Relaxed structures: Fm-3m SrF2(110) on I41/a BaMoO4(001)

4 cells of SrF2(110) on 3 of BaMoO4(001), with [001] along [100]; the film is strained by +2.7% and −3.2% in the plane and +0.3% along its normal. The learned potential PET-MAD placed the film on the substrate, for up to three pairs of terminations. DFT then relaxed up to 6 Å on each side of the interface, with the rest of the substrate held and the rest of the film rigid, and the same atoms of each slab alone.

The interface (18 Ba, 72 F, 18 Mo, 72 O and 36 Sr atoms), relaxed in r2SCAN+rVV10:
216
Lattice="5.5882 0 0 0 16.7646 0 0 0 50.4" pbc="T T F"
O 4.354 2.029 7.159
O 1.219 3.564 7.158
O 4.354 7.617 7.159
O 1.219 9.152 7.158
O 4.354 13.205 7.159
O 1.219 14.741 7.158
Ba 2.793 -0.001 8.094
Mo 5.584 2.792 8.15
Ba 2.793 5.587 8.094
Mo 5.584 8.38 8.15
Ba 2.793 11.176 8.094
Mo 5.584 13.969 8.15
O 0.779 1.482 9.088
O 4.805 4.098 9.097
O 0.779 7.07 9.088
O 4.805 9.687 9.097
O 0.779 12.658 9.088
O 4.805 15.275 9.097
O 3.495 1.492 10.259
O 2.093 4.094 10.259
O 3.495 7.08 10.259
O 2.093 9.683 10.259
O 3.495 12.669 10.259
O 2.093 15.271 10.259
Ba 5.588 0.001 11.239
Mo 2.795 2.794 11.242
Ba 5.588 5.589 11.239
Mo 2.795 8.382 11.242
Ba 5.588 11.177 11.239
Mo 2.795 13.97 11.242
O 1.496 2.102 12.232
O 4.093 3.486 12.232
O 1.496 7.69 12.232
O 4.093 9.074 12.232
O 1.496 13.278 12.232
O 4.093 14.663 12.232
O 4.093 0.692 13.404
O 1.496 4.896 13.404
O 4.093 6.28 13.404
O 1.496 10.484 13.404
O 4.093 11.868 13.404
O 1.496 16.073 13.404
Mo 2.794 0 14.396
Ba 0 2.794 14.396
Mo 2.794 5.588 14.396
Ba 0 8.382 14.396
Mo 2.794 11.176 14.396
Ba 0 13.97 14.396
O 2.102 1.299 15.389
O 3.486 4.29 15.389
O 2.102 6.887 15.389
O 3.486 9.878 15.389
O 2.102 12.475 15.389
O 3.486 15.466 15.389
O 4.896 1.299 16.56
O 0.692 4.29 16.56
O 4.896 6.887 16.56
O 0.692 9.878 16.56
O 4.896 12.475 16.56
O 0.692 15.466 16.56
Mo 0 0 17.553
Ba 2.794 2.794 17.553
Mo 0 5.588 17.553
Ba 2.794 8.382 17.553
Mo 0 11.176 17.553
Ba 2.794 13.97 17.553
O 1.299 0.692 18.545
O 4.29 4.896 18.545
O 1.299 6.28 18.545
O 4.29 10.484 18.545
O 1.299 11.868 18.545
O 4.29 16.073 18.545
O 4.29 2.102 19.716
O 1.299 3.486 19.716
O 4.29 7.69 19.716
O 1.299 9.074 19.716
O 4.29 13.278 19.716
O 1.299 14.663 19.716
Ba 2.793 16.758 20.635
Mo 0.011 2.779 20.712
Ba 2.829 5.63 20.689
Mo 0 8.384 20.731
Ba 2.762 11.132 20.686
Mo 5.581 13.982 20.713
O 0.755 1.528 21.723
O 0.755 7.08 21.674
O 4.864 9.715 21.664
O 0.702 12.717 21.74
O 4.845 15.237 21.726
O 4.92 4.05 21.751
O 3.593 1.446 22.657
O 3.813 7.267 22.68
O 2.005 15.34 22.712
O 1.806 9.531 22.756
O 3.454 12.591 22.826
O 2.251 4.241 22.907
Mo 2.89 2.745 23.638
Mo 2.817 8.373 23.648
Mo 2.775 14.031 23.631
Ba 0.018 5.468 24.005
Ba 5.586 11.313 23.974
Ba 0.014 0.038 24.082
O 1.614 2.073 24.652
O 1.89 7.269 24.673
O 3.802 9.415 24.677
O 4.035 14.73 24.657
O 4.148 3.111 24.809
O 1.564 13.524 24.788
F 4.928 5.357 26.446
F 4.962 11.903 26.427
F 1.474 16.732 26.644
F 4.299 0.138 26.663
Sr 2.824 2.072 26.905
Sr 2.913 14.796 26.933
Sr 2.894 6.561 27.041
F 1.978 4.288 27.052
F 1.595 8.604 27.069
Sr 3.102 10.424 27.086
F 4.33 8.414 27.184
F 2.238 12.627 27.451
Sr 0.114 0.093 28.843
F 4.337 2.265 28.766
Sr 0.183 4.371 28.803
F 4.388 14.719 28.799
F 1.494 2.114 28.888
Sr 0.252 12.596 28.859
F 1.528 14.872 28.921
F 4.336 6.323 29.034
F 1.526 6.395 29.019
Sr 0.194 8.468 29.018
F 1.577 10.524 29.051
F 4.435 10.601 29.057
F 1.552 0.106 30.932
F 4.336 0.104 30.886
Sr 2.953 2.207 30.95
F 4.37 4.236 30.942
F 1.561 4.257 30.913
F 4.384 12.715 30.943
Sr 2.968 6.362 31.013
F 1.617 8.464 31.045
F 4.34 8.469 31.02
Sr 2.98 10.584 31.015
F 1.588 12.698 30.955
Sr 2.964 14.754 30.954
Sr 0.173 0.094 33.007
F 1.558 2.191 33.007
F 4.374 2.189 33.007
Sr 0.173 4.285 33.007
F 1.558 6.382 33.007
F 4.374 6.38 33.007
Sr 0.173 8.477 33.007
F 1.558 10.573 33.007
F 4.374 10.572 33.007
Sr 0.173 12.668 33.007
F 1.558 14.764 33.007
F 4.374 14.763 33.007
F 1.58 0.094 35.055
F 4.352 0.095 35.055
Sr 2.967 2.19 35.055
F 1.58 4.285 35.055
F 4.352 4.286 35.055
Sr 2.967 6.381 35.055
F 1.58 8.476 35.055
F 4.352 8.477 35.055
Sr 2.967 10.572 35.055
F 1.58 12.667 35.055
F 4.352 12.669 35.055
Sr 2.967 14.763 35.055
Sr 0.173 0.094 37.103
F 1.558 2.191 37.103
F 4.374 2.189 37.103
Sr 0.173 4.285 37.103
F 1.558 6.382 37.103
F 4.374 6.38 37.103
Sr 0.173 8.477 37.103
F 1.558 10.573 37.103
F 4.374 10.572 37.103
Sr 0.173 12.668 37.103
F 1.558 14.764 37.103
F 4.374 14.763 37.103
Sr 2.967 2.191 39.131
Sr 2.967 6.382 39.131
Sr 2.967 10.574 39.131
Sr 2.967 14.765 39.131
F 1.58 0.093 39.163
F 4.358 0.093 39.162
F 1.58 4.284 39.163
F 4.358 4.284 39.162
F 1.58 8.476 39.163
F 4.358 8.475 39.162
F 1.58 12.667 39.163
F 4.358 12.666 39.162
Sr 0.173 0.091 41.248
F 1.555 2.188 41.176
F 4.377 2.187 41.176
Sr 0.173 4.282 41.248
F 1.555 6.379 41.176
F 4.377 6.378 41.176
Sr 0.173 8.474 41.248
F 1.555 10.57 41.176
F 4.377 10.569 41.176
Sr 0.173 12.665 41.248
F 1.555 14.761 41.176
F 4.377 14.76 41.176
Sr 2.966 2.185 43.096
Sr 2.966 6.376 43.096
Sr 2.966 10.568 43.096
Sr 2.966 14.759 43.096
F 1.653 0.09 43.212
F 4.286 0.09 43.214
F 1.653 4.281 43.212
F 4.286 4.281 43.214
F 1.653 8.473 43.212
F 4.286 8.473 43.214
F 1.653 12.664 43.212
F 4.286 12.664 43.214

The strained slab of Fm-3m SrF2(110) alone (72 F and 36 Sr atoms), relaxed in r2SCAN+rVV10:
108
Lattice="5.5882 0 0 0 16.7646 0 0 0 30.24" pbc="T T F"
F 1.646 0.094 6.974
F 4.292 0.093 6.972
F 1.645 4.285 6.973
F 4.293 4.285 6.972
F 1.646 8.476 6.973
F 4.292 8.476 6.972
F 1.645 12.666 6.973
F 4.293 12.667 6.972
Sr 2.968 2.189 7.08
Sr 2.969 6.38 7.08
Sr 2.969 10.571 7.08
Sr 2.969 14.762 7.08
Sr 0.174 0.094 8.933
Sr 0.174 4.285 8.933
Sr 0.174 8.476 8.934
Sr 0.174 12.667 8.933
F 1.559 2.189 9.007
F 4.377 2.189 9.007
F 1.559 6.38 9.007
F 4.377 6.381 9.007
F 1.559 10.572 9.007
F 4.378 10.572 9.007
F 1.559 14.763 9.007
F 4.377 14.763 9.007
F 1.581 0.095 11.025
F 4.355 0.095 11.024
F 1.581 4.286 11.025
F 4.355 4.285 11.024
F 1.581 8.477 11.025
F 4.355 8.477 11.024
F 1.582 12.668 11.025
F 4.355 12.668 11.024
Sr 2.968 2.19 11.051
Sr 2.968 6.381 11.051
Sr 2.968 10.573 11.051
Sr 2.968 14.763 11.051
Sr 0.174 0.096 13.074
F 1.559 2.192 13.073
F 4.375 2.19 13.074
Sr 0.174 4.287 13.074
F 1.559 6.383 13.073
F 4.375 6.381 13.074
Sr 0.174 8.478 13.074
F 1.559 10.574 13.073
F 4.375 10.573 13.074
Sr 0.174 12.669 13.074
F 1.559 14.765 13.073
F 4.375 14.764 13.074
F 1.581 0.095 15.121
F 4.353 0.096 15.121
Sr 2.968 2.191 15.122
F 1.581 4.286 15.121
F 4.353 4.287 15.121
Sr 2.968 6.382 15.122
F 1.581 8.477 15.121
F 4.353 8.479 15.121
Sr 2.968 10.573 15.122
F 1.581 12.668 15.121
F 4.353 12.67 15.121
Sr 2.968 14.764 15.122
Sr 0.174 0.096 17.169
F 1.559 2.192 17.169
F 4.375 2.19 17.169
Sr 0.174 4.287 17.169
F 1.559 6.383 17.169
F 4.375 6.381 17.169
Sr 0.174 8.478 17.169
F 1.559 10.574 17.169
F 4.375 10.573 17.169
Sr 0.174 12.669 17.169
F 1.559 14.765 17.169
F 4.375 14.764 17.169
F 1.581 0.094 19.229
F 4.359 0.094 19.229
Sr 2.968 2.192 19.197
F 1.581 4.285 19.229
F 4.359 4.285 19.229
Sr 2.968 6.383 19.197
F 1.581 8.477 19.229
F 4.359 8.477 19.229
Sr 2.968 10.575 19.197
F 1.581 12.668 19.229
F 4.359 12.668 19.229
Sr 2.968 14.766 19.197
F 1.556 2.189 21.242
F 4.378 2.188 21.242
F 1.556 6.38 21.242
F 4.378 6.379 21.242
F 1.556 10.571 21.242
F 4.378 10.57 21.242
F 1.556 14.763 21.242
F 4.378 14.761 21.242
Sr 0.174 0.092 21.314
Sr 0.174 4.284 21.314
Sr 0.174 8.475 21.314
Sr 0.174 12.666 21.314
Sr 2.967 2.186 23.163
Sr 2.967 6.378 23.163
Sr 2.967 10.569 23.163
Sr 2.967 14.76 23.163
F 1.654 0.091 23.279
F 4.287 0.091 23.281
F 1.654 4.282 23.279
F 4.287 4.282 23.281
F 1.654 8.474 23.279
F 4.287 8.474 23.281
F 1.654 12.665 23.279
F 4.287 12.665 23.281
